Relaxed structures from a DFT study of these cases:
- the reaction Al* + 3 F* → AlF3(g) at the added Al atom (originally bonded to 5 F) on α-AlF3(01-12) with one added AlF3 unit
- the reaction Al* + 3 F* + Hacac(g) → AlF2(acac)(g) + HF(g) at the added Al atom (originally bonded to 5 F) on α-AlF3(01-12) with one added AlF3 unit
- the reaction Al(acac)* + 2 F* → AlF2(acac)(g) at the added Al atom (originally bonded to 5 F) on α-AlF3(01-12) with one added AlF3 unit
- the reaction Al* + F* + Hacac(g) → Al(acac)* + HF(g) at the added Al atom (originally bonded to 5 F) on α-AlF3(01-12) with one added AlF3 unit
- the etch reaction AlF3(s) + Hacac(g) → AlF2(acac)(g) + HF(g) of bulk AlF3 (R-3c)
- the added Al atom (originally bonded to 5 F) carrying 1 acac (the surface has 1 F fewer) on α-AlF3(01-12) with one added AlF3 unit
- the reaction Al* + 3 F* + Sn(acac)2(g) → AlF2(acac)(g) + SnF(acac)(g) at the added Al atom (originally bonded to 5 F) on α-AlF3(01-12) with one added AlF3 unit
- the reaction Al* + F* + Sn(acac)2(g) → Al(acac)* + SnF(acac)(g) at the added Al atom (originally bonded to 5 F) on α-AlF3(01-12) with one added AlF3 unit

They can include metastable forms and reference structures, such as a clean host or a free molecule. Learned potentials proposed many of the starting structures, and made any amorphous part.

A slab (Al49C5F146H7O2), relaxed in r2SCAN+rVV10 with the first 56 atoms held:
209
Lattice="13.872 0 0 0.5614 13.8607 0 0 0 32.5" pbc="T T F"
F 6.68 0.451 6
F 13.616 0.451 6.001
F 3.353 3.916 6
F 10.285 3.914 6.001
F 6.958 7.379 6.001
F 13.898 7.383 6
F 3.633 10.847 6
F 10.57 10.849 6.001
F 1.965 0.369 7.363
F 8.901 0.369 7.363
F 3.991 1.794 7.396
F 10.927 1.794 7.397
F 5.574 3.834 7.363
F 12.509 3.834 7.362
F 0.663 5.26 7.395
F 7.6 5.259 7.396
F 2.246 7.3 7.363
F 9.181 7.299 7.362
F 4.272 8.725 7.396
F 11.207 8.725 7.395
F 5.854 10.765 7.363
F 12.791 10.765 7.363
F 0.944 12.19 7.396
F 7.88 12.19 7.396
Al 0.153 0.141 7.579
Al 7.089 0.141 7.579
Al 3.762 3.606 7.579
Al 10.697 3.606 7.58
Al 0.434 7.072 7.579
Al 7.37 7.071 7.579
Al 4.042 10.536 7.579
Al 10.978 10.537 7.579
Al 3.605 0.18 7.966
Al 10.541 0.18 7.967
Al 0.277 3.646 7.966
Al 7.214 3.645 7.967
Al 3.886 7.111 7.966
Al 10.822 7.111 7.965
Al 0.559 10.576 7.966
Al 7.494 10.576 7.966
F 6.93 1.913 8.076
F 13.866 1.913 8.076
F 2.002 3.298 8.083
F 8.938 3.297 8.086
F 3.603 5.378 8.076
F 10.539 5.378 8.075
F 5.611 6.763 8.085
F 12.546 6.763 8.082
F 7.211 8.843 8.075
F 14.147 8.843 8.077
F 2.283 10.227 8.084
F 9.219 10.228 8.083
F 3.883 12.308 8.076
F 10.819 12.308 8.077
F 5.891 13.693 8.084
F 12.827 13.693 8.084
F 11.082 3.338 9.417
F 0.811 6.808 9.423
F 7.749 6.798 9.416
F 4.416 10.265 9.419
F 11.362 10.263 9.417
F 1.1 13.732 9.416
F 4.121 3.354 9.455
F 8.008 13.757 9.471
F 3.303 0.62 9.608
F 10.235 0.609 9.613
F 6.904 4.046 9.62
F 13.849 4.08 9.613
F 3.567 7.527 9.616
F 10.504 7.539 9.612
F 7.175 10.991 9.614
F 14.115 11.006 9.614
F 12.406 0.607 10.869
F 0.672 2.023 10.871
F 2.133 4.069 10.934
F 9.068 4.061 10.859
F 4.267 5.48 10.928
F 11.21 5.485 10.874
F 5.73 7.529 10.867
F 12.669 7.535 10.87
F 7.878 8.935 10.866
F 0.944 8.954 10.879
F 2.408 11.001 10.88
F 9.346 10.981 10.866
F 4.556 12.408 10.854
F 11.512 12.407 10.862
F 5.467 0.594 10.957
F 7.615 2.001 10.956
Al 0.279 0.283 11.126
Al 10.812 3.741 11.131
Al 0.548 7.214 11.137
Al 7.482 7.199 11.13
Al 4.161 10.673 11.133
Al 11.097 10.674 11.127
Al 7.224 0.264 11.248
Al 3.887 3.738 11.205
Al 3.746 0.277 11.319
Al 10.69 0.278 11.341
Al 0.411 3.755 11.347
Al 10.955 7.212 11.343
Al 0.693 10.682 11.346
Al 7.632 10.661 11.347
Al 7.357 3.737 11.357
Al 4.018 7.214 11.352
F 3.488 2.023 11.63
F 10.437 2.042 11.613
F 5.611 3.409 11.62
F 12.529 3.426 11.598
F 7.1 5.506 11.598
F 14.028 5.52 11.614
F 2.26 6.9 11.617
F 9.204 6.887 11.608
F 3.763 8.983 11.609
F 10.713 8.976 11.613
F 5.87 10.344 11.612
F 12.814 10.356 11.615
F 7.383 12.407 11.628
F 14.319 12.447 11.615
F 2.554 13.81 11.591
F 9.521 13.783 11.619
F 13.889 0.757 12.871
F 10.508 4.219 12.867
F 7.171 7.656 12.866
F 14.101 7.691 12.874
F 10.782 11.149 12.86
F 3.85 11.159 12.878
F 11.141 0.001 13.044
F 6.974 0.646 13.002
F 3.622 4.152 12.954
F 4.631 13.789 13.043
F 0.753 3.481 13.067
F 7.792 3.528 13.064
F 11.352 6.941 13.063
F 4.412 6.979 13.066
F 8.02 10.334 13.057
F 1.087 10.405 13.069
F 9.129 0.659 14.34
F 8.155 12.459 14.321
F 4.242 2.078 14.354
F 11.238 2.163 14.381
F 5.752 4.138 14.371
F 12.65 4.136 14.441
F 0.923 5.633 14.425
F 2.381 7.612 14.41
F 9.331 7.584 14.393
F 4.541 9.091 14.411
F 11.485 9.084 14.392
F 5.994 11.046 14.415
F 12.942 11.039 14.414
F 1.235 12.548 14.373
Al 0.367 0.418 14.522
Al 10.91 3.894 14.514
F 7.893 5.621 14.465
Al 7.584 7.349 14.514
Al 0.645 7.369 14.52
Al 4.263 10.819 14.52
Al 11.195 10.819 14.5
F 2.134 0.62 14.596
Al 4.02 3.869 14.677
Al 7.411 0.342 14.789
Al 3.928 0.363 14.787
Al 10.831 0.42 14.859
Al 0.54 3.878 14.896
Al 7.483 3.855 14.891
Al 4.15 7.341 14.898
Al 11.087 7.341 14.894
Al 0.833 10.807 14.895
Al 7.777 10.792 14.887
F 2.3 3.528 15.024
F 5.637 0.056 15.074
F 12.628 0.07 15.085
F 0.221 2.059 15.121
F 7.157 2.101 15.051
F 9.303 3.552 15.115
F 10.774 5.544 15.122
F 3.802 5.583 15.08
F 5.955 7.029 15.093
F 12.889 7.047 15.1
F 0.517 9.016 15.143
F 7.46 8.988 15.12
F 2.637 10.511 15.101
F 9.587 10.484 15.113
F 11.083 12.469 15.105
F 4.131 12.477 15.186
F 4.341 3.49 16.445
F 10.619 0.843 16.466
F 3.725 0.89 16.526
F 7.214 4.244 16.504
F 0.28 4.258 16.498
F 3.872 7.774 16.485
F 10.794 7.765 16.478
F 7.458 11.13 16.492
F 0.559 11.267 16.474
O 8.383 13.816 16.492
H 10.31 12.317 17.284
Al 4.398 2.157 17.538
C 8.348 0.023 17.637
O 6.03 1.689 17.712
C 9.726 12.73 18.1
H 9.02 11.956 18.42
C 8.129 1.101 18.529
C 7.028 1.916 18.529
F 3.458 2.38 18.853
H 6.827 3.969 18.89
H 10.371 12.995 18.933
H 8.841 1.224 19.332
C 6.871 3.048 19.479
H 5.931 2.956 20.03
H 7.698 3.116 20.18

A slab (Al49C5F146H7O2), relaxed in r2SCAN+rVV10 with the first 56 atoms held:
209
Lattice="13.872 0 0 0.5614 13.8607 0 0 0 32.5" pbc="T T F"
F 6.68 0.451 6
F 13.616 0.451 6.001
F 3.353 3.916 6
F 10.285 3.914 6.001
F 6.958 7.379 6.001
F 13.898 7.383 6
F 3.633 10.847 6
F 10.57 10.849 6.001
F 1.965 0.369 7.363
F 8.901 0.369 7.363
F 3.991 1.794 7.396
F 10.927 1.794 7.397
F 5.574 3.834 7.363
F 12.509 3.834 7.362
F 0.663 5.26 7.395
F 7.6 5.259 7.396
F 2.246 7.3 7.363
F 9.181 7.299 7.362
F 4.272 8.725 7.396
F 11.207 8.725 7.395
F 5.854 10.765 7.363
F 12.791 10.765 7.363
F 0.944 12.19 7.396
F 7.88 12.19 7.396
Al 0.153 0.141 7.579
Al 7.089 0.141 7.579
Al 3.762 3.606 7.579
Al 10.697 3.606 7.58
Al 0.434 7.072 7.579
Al 7.37 7.071 7.579
Al 4.042 10.536 7.579
Al 10.978 10.537 7.579
Al 3.605 0.18 7.966
Al 10.541 0.18 7.967
Al 0.277 3.646 7.966
Al 7.214 3.645 7.967
Al 3.886 7.111 7.966
Al 10.822 7.111 7.965
Al 0.559 10.576 7.966
Al 7.494 10.576 7.966
F 6.93 1.913 8.076
F 13.866 1.913 8.076
F 2.002 3.298 8.083
F 8.938 3.297 8.086
F 3.603 5.378 8.076
F 10.539 5.378 8.075
F 5.611 6.763 8.085
F 12.546 6.763 8.082
F 7.211 8.843 8.075
F 14.147 8.843 8.077
F 2.283 10.227 8.084
F 9.219 10.228 8.083
F 3.883 12.308 8.076
F 10.819 12.308 8.077
F 5.891 13.693 8.084
F 12.827 13.693 8.084
F 4.139 3.348 9.445
F 0.814 6.83 9.412
F 7.744 6.811 9.428
F 4.416 10.251 9.419
F 11.349 10.273 9.427
F 8.037 13.735 9.422
F 1.084 13.756 9.44
F 11.054 3.371 9.463
F 3.282 0.624 9.596
F 10.238 0.599 9.619
F 6.929 4.066 9.624
F 13.823 4.059 9.596
F 3.565 7.522 9.617
F 10.5 7.525 9.616
F 7.177 10.997 9.617
F 14.115 10.962 9.622
F 5.465 0.596 10.836
F 4.56 12.391 10.828
F 12.401 0.605 10.91
F 7.62 2.018 10.904
F 2.146 4.066 10.864
F 4.271 5.472 10.931
F 11.208 5.495 10.945
F 5.724 7.528 10.873
F 12.659 7.57 10.876
F 0.948 8.943 10.945
F 7.868 8.952 10.9
F 2.403 10.977 10.888
F 9.334 11.004 10.892
F 11.493 12.41 10.883
F 0.681 2.014 10.968
F 9.069 4.079 10.958
Al 7.214 0.282 11.137
Al 0.535 7.213 11.128
Al 7.475 7.208 11.144
Al 4.154 10.663 11.131
Al 11.091 10.681 11.144
Al 0.277 0.261 11.188
Al 3.887 3.726 11.194
Al 10.821 3.747 11.225
Al 3.75 0.262 11.291
Al 0.413 3.769 11.292
Al 4.011 7.202 11.349
Al 10.686 0.283 11.361
Al 7.355 3.748 11.376
Al 10.945 7.227 11.355
Al 0.686 10.673 11.372
Al 7.622 10.683 11.356
F 13.99 5.533 11.513
F 3.498 2.009 11.621
F 10.424 2.033 11.626
F 5.611 3.399 11.606
F 12.555 3.413 11.611
F 7.086 5.515 11.624
F 2.253 6.879 11.609
F 9.189 6.904 11.625
F 3.767 8.969 11.617
F 10.681 8.991 11.605
F 12.803 10.342 11.631
F 5.867 10.355 11.62
F 7.37 12.445 11.616
F 14.303 12.411 11.582
F 2.577 13.771 11.574
F 9.484 13.81 11.613
F 13.877 0.553 12.933
F 6.871 0.74 12.881
F 14.084 7.574 12.901
F 7.143 7.674 12.886
F 3.842 11.136 12.88
F 10.782 11.14 12.89
F 0.872 3.75 12.977
F 3.657 4.13 12.96
F 10.568 4.166 12.969
F 4.785 13.759 12.978
F 7.688 3.491 13.113
F 4.408 6.963 13.069
F 11.332 7.028 13.08
F 7.991 10.419 13.089
F 1.071 10.452 13.113
F 11.624 13.83 13.071
F 2.181 0.65 14.184
F 4.361 2.07 14.271
F 11.22 2.134 14.309
F 12.723 4.39 14.257
F 2.354 7.589 14.338
F 9.04 0.64 14.382
F 9.281 7.64 14.435
F 5.968 11.043 14.441
F 8.114 12.553 14.444
Al 7.307 0.434 14.526
F 7.849 5.637 14.477
Al 7.538 7.361 14.536
F 4.503 9.074 14.477
F 11.457 9.118 14.491
Al 4.231 10.816 14.531
Al 11.178 10.861 14.547
F 12.929 11.07 14.462
F 13.815 2.208 14.627
F 5.74 4.112 14.588
Al 0.624 7.377 14.558
F 1.255 12.566 14.591
Al 3.899 0.375 14.696
Al 0.409 0.471 14.685
Al 4.011 3.795 14.698
Al 0.475 3.868 14.738
Al 11 3.862 14.708
F 2.218 3.189 14.801
F 0.96 5.629 14.817
Al 10.831 0.448 14.89
Al 4.099 7.295 14.882
Al 11.042 7.362 14.901
Al 7.742 10.804 14.925
Al 7.52 3.866 14.966
F 3.703 5.513 15.035
Al 0.814 10.839 14.968
F 5.649 0.098 15.119
F 12.6 0.11 15.146
F 9.286 3.538 15.085
F 10.701 5.607 15.061
F 5.902 7.022 15.118
F 12.864 7.061 15.127
F 0.518 9.012 15.144
F 7.399 9.006 15.15
F 9.541 10.519 15.113
F 4.116 12.502 15.122
F 7.174 2.051 15.183
F 2.626 10.512 15.151
F 11.045 12.494 15.156
F 1.045 1 16.32
F 3.461 0.969 16.31
O 11.805 3.624 16.358
F 10.468 0.884 16.46
F 3.742 3.397 16.461
F 3.726 7.628 16.479
F 10.782 7.705 16.524
F 7.441 11.208 16.513
O 0.806 3.67 16.603
F 7.339 4.264 16.581
F 0.508 11.12 16.58
Al 2.273 2.29 16.785
C 11.825 4.317 17.413
H 9.7 4.213 17.646
C 0.469 4.497 17.618
H 2.259 5.642 17.576
H 10.429 5.83 17.814
C 10.553 4.763 18.037
C 13.052 4.753 17.997
C 1.614 5.142 18.307
F 2.273 2.207 18.429
H 2.226 4.382 18.8
H 12.946 5.416 18.844
H 1.28 5.866 19.045
H 10.607 4.671 19.123

A slab (Al49C5F146H7O2), relaxed in r2SCAN+rVV10 with the first 56 atoms held:
209
Lattice="13.872 0 0 0.5614 13.8607 0 0 0 32.5" pbc="T T F"
F 6.68 0.451 6
F 13.616 0.451 6.001
F 3.353 3.916 6
F 10.285 3.914 6.001
F 6.958 7.379 6.001
F 13.898 7.383 6
F 3.633 10.847 6
F 10.57 10.849 6.001
F 1.965 0.369 7.363
F 8.901 0.369 7.363
F 3.991 1.794 7.396
F 10.927 1.794 7.397
F 5.574 3.834 7.363
F 12.509 3.834 7.362
F 0.663 5.26 7.395
F 7.6 5.259 7.396
F 2.246 7.3 7.363
F 9.181 7.299 7.362
F 4.272 8.725 7.396
F 11.207 8.725 7.395
F 5.854 10.765 7.363
F 12.791 10.765 7.363
F 0.944 12.19 7.396
F 7.88 12.19 7.396
Al 0.153 0.141 7.579
Al 7.089 0.141 7.579
Al 3.762 3.606 7.579
Al 10.697 3.606 7.58
Al 0.434 7.072 7.579
Al 7.37 7.071 7.579
Al 4.042 10.536 7.579
Al 10.978 10.537 7.579
Al 3.605 0.18 7.966
Al 10.541 0.18 7.967
Al 0.277 3.646 7.966
Al 7.214 3.645 7.967
Al 3.886 7.111 7.966
Al 10.822 7.111 7.965
Al 0.559 10.576 7.966
Al 7.494 10.576 7.966
F 6.93 1.913 8.076
F 13.866 1.913 8.076
F 2.002 3.298 8.083
F 8.938 3.297 8.086
F 3.603 5.378 8.076
F 10.539 5.378 8.075
F 5.611 6.763 8.085
F 12.546 6.763 8.082
F 7.211 8.843 8.075
F 14.147 8.843 8.077
F 2.283 10.227 8.084
F 9.219 10.228 8.083
F 3.883 12.308 8.076
F 10.819 12.308 8.077
F 5.891 13.693 8.084
F 12.827 13.693 8.084
F 4.139 3.347 9.445
F 0.814 6.83 9.412
F 7.744 6.811 9.428
F 4.416 10.252 9.419
F 11.349 10.273 9.427
F 8.037 13.735 9.422
F 1.083 13.756 9.44
F 11.054 3.371 9.463
F 3.282 0.624 9.596
F 10.238 0.599 9.619
F 6.929 4.066 9.624
F 13.823 4.059 9.596
F 3.565 7.523 9.617
F 10.5 7.525 9.616
F 7.177 10.997 9.617
F 14.115 10.962 9.622
F 5.465 0.596 10.836
F 4.56 12.391 10.828
F 12.401 0.605 10.91
F 7.62 2.017 10.905
F 2.146 4.066 10.864
F 4.271 5.472 10.931
F 11.208 5.495 10.945
F 5.724 7.528 10.873
F 12.659 7.571 10.876
F 0.948 8.943 10.945
F 7.868 8.952 10.9
F 2.403 10.977 10.888
F 9.334 11.004 10.892
F 11.493 12.41 10.883
F 0.681 2.014 10.968
F 9.069 4.079 10.958
Al 7.214 0.282 11.137
Al 0.535 7.213 11.128
Al 7.475 7.208 11.144
Al 4.154 10.663 11.131
Al 11.091 10.681 11.144
Al 0.277 0.261 11.188
Al 3.887 3.726 11.194
Al 10.821 3.746 11.225
Al 3.75 0.262 11.291
Al 0.413 3.769 11.292
Al 4.011 7.202 11.349
Al 10.686 0.283 11.361
Al 7.356 3.748 11.377
Al 10.945 7.227 11.355
Al 0.686 10.673 11.372
Al 7.622 10.683 11.356
F 13.99 5.533 11.513
F 3.498 2.009 11.621
F 10.424 2.033 11.626
F 5.611 3.398 11.606
F 12.555 3.413 11.611
F 7.086 5.515 11.624
F 2.253 6.879 11.609
F 9.189 6.904 11.625
F 3.767 8.969 11.617
F 10.681 8.991 11.606
F 12.803 10.341 11.631
F 5.867 10.356 11.62
F 7.371 12.445 11.617
F 14.303 12.411 11.582
F 2.577 13.771 11.574
F 9.484 13.81 11.614
F 13.877 0.552 12.933
F 6.871 0.74 12.881
F 14.084 7.574 12.901
F 7.143 7.674 12.886
F 3.842 11.136 12.88
F 10.781 11.14 12.89
F 0.871 3.751 12.977
F 3.657 4.131 12.96
F 10.568 4.166 12.969
F 4.785 13.759 12.978
F 7.687 3.491 13.113
F 4.408 6.963 13.069
F 11.332 7.028 13.08
F 7.991 10.419 13.089
F 1.071 10.452 13.112
F 11.624 13.83 13.071
F 2.181 0.649 14.184
F 4.361 2.07 14.271
F 11.22 2.134 14.308
F 12.723 4.39 14.258
F 2.354 7.589 14.338
F 9.04 0.64 14.382
F 9.281 7.64 14.436
F 5.968 11.043 14.441
F 8.114 12.553 14.443
Al 7.307 0.434 14.526
F 7.85 5.637 14.478
Al 7.539 7.361 14.536
F 4.503 9.074 14.477
F 11.457 9.118 14.491
Al 4.231 10.816 14.531
Al 11.178 10.861 14.547
F 12.929 11.07 14.462
F 13.815 2.208 14.627
F 5.74 4.112 14.588
Al 0.624 7.377 14.558
F 1.254 12.566 14.591
Al 3.899 0.375 14.696
Al 0.409 0.471 14.685
Al 4.011 3.794 14.698
Al 0.475 3.867 14.738
Al 11 3.862 14.708
F 2.218 3.189 14.8
F 0.96 5.629 14.817
Al 10.831 0.448 14.89
Al 4.099 7.295 14.882
Al 11.043 7.362 14.901
Al 7.742 10.804 14.925
Al 7.52 3.865 14.967
F 3.703 5.513 15.035
Al 0.814 10.838 14.969
F 5.649 0.098 15.119
F 12.6 0.11 15.146
F 9.285 3.538 15.085
F 10.701 5.607 15.061
F 5.902 7.022 15.118
F 12.864 7.061 15.127
F 0.517 9.012 15.143
F 9.54 10.519 15.113
F 4.116 12.502 15.122
F 7.174 2.051 15.183
F 7.399 9.006 15.15
F 2.626 10.512 15.151
F 11.045 12.494 15.156
F 1.045 0.999 16.32
F 3.461 0.969 16.311
O 11.805 3.623 16.358
F 10.468 0.884 16.46
F 3.741 3.397 16.461
F 3.726 7.628 16.478
F 10.783 7.704 16.524
F 7.441 11.209 16.513
O 0.806 3.669 16.603
F 7.339 4.263 16.582
F 0.508 11.119 16.58
Al 2.272 2.289 16.786
C 11.825 4.317 17.414
H 9.701 4.209 17.65
C 0.469 4.497 17.617
H 2.261 5.641 17.572
H 10.426 5.828 17.813
C 10.554 4.761 18.039
C 13.053 4.754 17.996
C 1.615 5.144 18.304
F 2.273 2.207 18.43
H 2.226 4.385 18.799
H 12.947 5.418 18.843
H 1.281 5.87 19.04
H 10.609 4.673 19.124

A slab (Al49C5F146H7O2), relaxed in r2SCAN+rVV10 with the first 56 atoms held:
209
Lattice="13.872 0 0 0.5614 13.8607 0 0 0 32.5" pbc="T T F"
F 6.68 0.451 6
F 13.616 0.451 6.001
F 3.353 3.916 6
F 10.285 3.914 6.001
F 6.958 7.379 6.001
F 13.898 7.383 6
F 3.633 10.847 6
F 10.57 10.849 6.001
F 1.965 0.369 7.363
F 8.901 0.369 7.363
F 3.991 1.794 7.396
F 10.927 1.794 7.397
F 5.574 3.834 7.363
F 12.509 3.834 7.362
F 0.663 5.26 7.395
F 7.6 5.259 7.396
F 2.246 7.3 7.363
F 9.181 7.299 7.362
F 4.272 8.725 7.396
F 11.207 8.725 7.395
F 5.854 10.765 7.363
F 12.791 10.765 7.363
F 0.944 12.19 7.396
F 7.88 12.19 7.396
Al 0.153 0.141 7.579
Al 7.089 0.141 7.579
Al 3.762 3.606 7.579
Al 10.697 3.606 7.58
Al 0.434 7.072 7.579
Al 7.37 7.071 7.579
Al 4.042 10.536 7.579
Al 10.978 10.537 7.579
Al 3.605 0.18 7.966
Al 10.541 0.18 7.967
Al 0.277 3.646 7.966
Al 7.214 3.645 7.967
Al 3.886 7.111 7.966
Al 10.822 7.111 7.965
Al 0.559 10.576 7.966
Al 7.494 10.576 7.966
F 6.93 1.913 8.076
F 13.866 1.913 8.076
F 2.002 3.298 8.083
F 8.938 3.297 8.086
F 3.603 5.378 8.076
F 10.539 5.378 8.075
F 5.611 6.763 8.085
F 12.546 6.763 8.082
F 7.211 8.843 8.075
F 14.147 8.843 8.077
F 2.283 10.227 8.084
F 9.219 10.228 8.083
F 3.883 12.308 8.076
F 10.819 12.308 8.077
F 5.891 13.693 8.084
F 12.827 13.693 8.084
F 4.131 3.343 9.447
F 11.054 3.345 9.42
F 7.747 6.807 9.423
F 4.421 10.253 9.418
F 11.351 10.281 9.431
F 1.076 13.742 9.44
F 8.044 13.736 9.423
F 0.789 6.838 9.456
F 3.289 0.623 9.598
F 10.245 0.606 9.623
F 6.92 4.065 9.622
F 13.821 4.083 9.588
F 3.578 7.521 9.618
F 10.519 7.548 9.613
F 7.182 11.003 9.616
F 14.119 10.955 9.625
F 5.474 0.599 10.842
F 4.568 12.39 10.828
F 12.4 0.611 10.939
F 0.663 1.996 10.896
F 7.626 2.019 10.899
F 2.134 4.045 10.907
F 9.066 4.084 10.926
F 4.285 5.462 10.914
F 11.201 5.496 10.881
F 5.736 7.528 10.87
F 7.878 8.954 10.89
F 2.41 10.977 10.886
F 9.342 11.009 10.892
F 11.495 12.423 10.9
F 12.669 7.553 10.951
F 0.951 8.937 10.974
Al 7.219 0.282 11.138
Al 10.812 3.752 11.138
Al 7.479 7.21 11.138
Al 4.158 10.659 11.133
Al 11.098 10.684 11.149
Al 0.284 0.255 11.193
Al 3.888 3.725 11.194
Al 0.552 7.201 11.223
Al 3.758 0.258 11.293
Al 0.396 3.744 11.271
Al 10.948 7.229 11.349
Al 10.686 0.294 11.367
Al 7.35 3.748 11.369
Al 4.023 7.195 11.355
Al 0.694 10.665 11.378
Al 7.629 10.683 11.353
F 12.514 3.408 11.549
F 3.506 2.005 11.625
F 10.41 2.058 11.625
F 5.616 3.391 11.614
F 7.092 5.512 11.623
F 14.005 5.494 11.569
F 2.283 6.854 11.612
F 9.192 6.894 11.598
F 3.779 8.966 11.616
F 10.684 8.993 11.618
F 5.877 10.357 11.618
F 12.804 10.35 11.636
F 7.381 12.448 11.619
F 14.305 12.413 11.585
F 2.584 13.773 11.577
F 9.491 13.82 11.625
F 6.901 0.747 12.887
F 3.654 4.142 12.946
F 10.599 4.232 12.902
F 7.181 7.677 12.882
F 3.854 11.144 12.877
F 10.786 11.162 12.893
F 0.039 0.567 12.951
F 0.663 3.495 12.962
F 14.176 7.566 12.982
F 4.801 13.757 12.981
F 11.053 0.032 13.098
F 7.731 3.487 13.1
F 4.451 6.944 13.061
F 11.262 6.962 13.075
F 8.008 10.419 13.083
F 1.085 10.478 13.112
F 2.203 0.634 14.206
F 4.379 2.066 14.27
F 0.925 5.477 14.303
F 11.213 2.195 14.402
F 7.88 5.623 14.44
F 2.421 7.572 14.357
F 4.555 9.075 14.423
F 11.456 9.111 14.44
F 5.99 11.06 14.435
F 8.146 12.558 14.426
Al 7.318 0.433 14.534
F 9.059 0.659 14.476
F 5.74 4.119 14.513
Al 7.554 7.357 14.536
F 9.296 7.623 14.492
Al 4.251 10.802 14.524
Al 11.191 10.853 14.542
F 12.932 11.078 14.482
Al 10.888 3.916 14.57
F 1.273 12.537 14.627
Al 0.448 0.432 14.712
Al 3.924 0.368 14.702
F 2.243 3.183 14.733
Al 0.534 3.818 14.733
Al 4.011 3.806 14.679
Al 0.711 7.263 14.735
F 13.828 2.152 14.757
F 12.631 4.217 14.837
Al 10.853 0.43 14.924
Al 7.482 3.88 14.949
Al 4.126 7.3 14.89
Al 11.071 7.36 14.896
Al 7.755 10.804 14.917
F 12.821 6.982 15.006
Al 0.828 10.779 14.968
F 5.673 0.087 15.126
F 12.617 0.081 15.142
F 9.278 3.535 15.117
F 3.731 5.515 15.053
F 10.67 5.568 15.133
F 5.938 6.995 15.101
F 0.494 9.002 15.09
F 7.41 9.01 15.139
F 9.557 10.516 15.114
F 4.134 12.493 15.122
F 7.166 2.065 15.165
F 2.652 10.484 15.151
F 11.048 12.495 15.17
F 3.512 0.96 16.326
F 1.111 0.949 16.373
F 3.754 3.385 16.433
O 1.013 6.641 16.442
F 10.595 0.913 16.506
F 3.881 7.713 16.486
F 10.877 7.74 16.521
F 7.47 11.228 16.503
O 0.928 3.714 16.586
F 7.278 4.287 16.55
F 0.529 11.06 16.59
Al 2.332 2.28 16.818
H 12.733 2.301 17.47
C 0.315 6.568 17.489
C 13.956 4.037 17.6
H 12.716 8.014 17.805
H 0.497 8.659 17.874
C 13.732 5.319 18.019
C 13.257 2.89 18.231
C 13.74 7.816 18.155
F 2.342 2.242 18.461
H 0.113 2.221 18.696
H 13.061 5.406 18.863
H 12.543 3.219 18.981
H 13.69 7.701 19.237
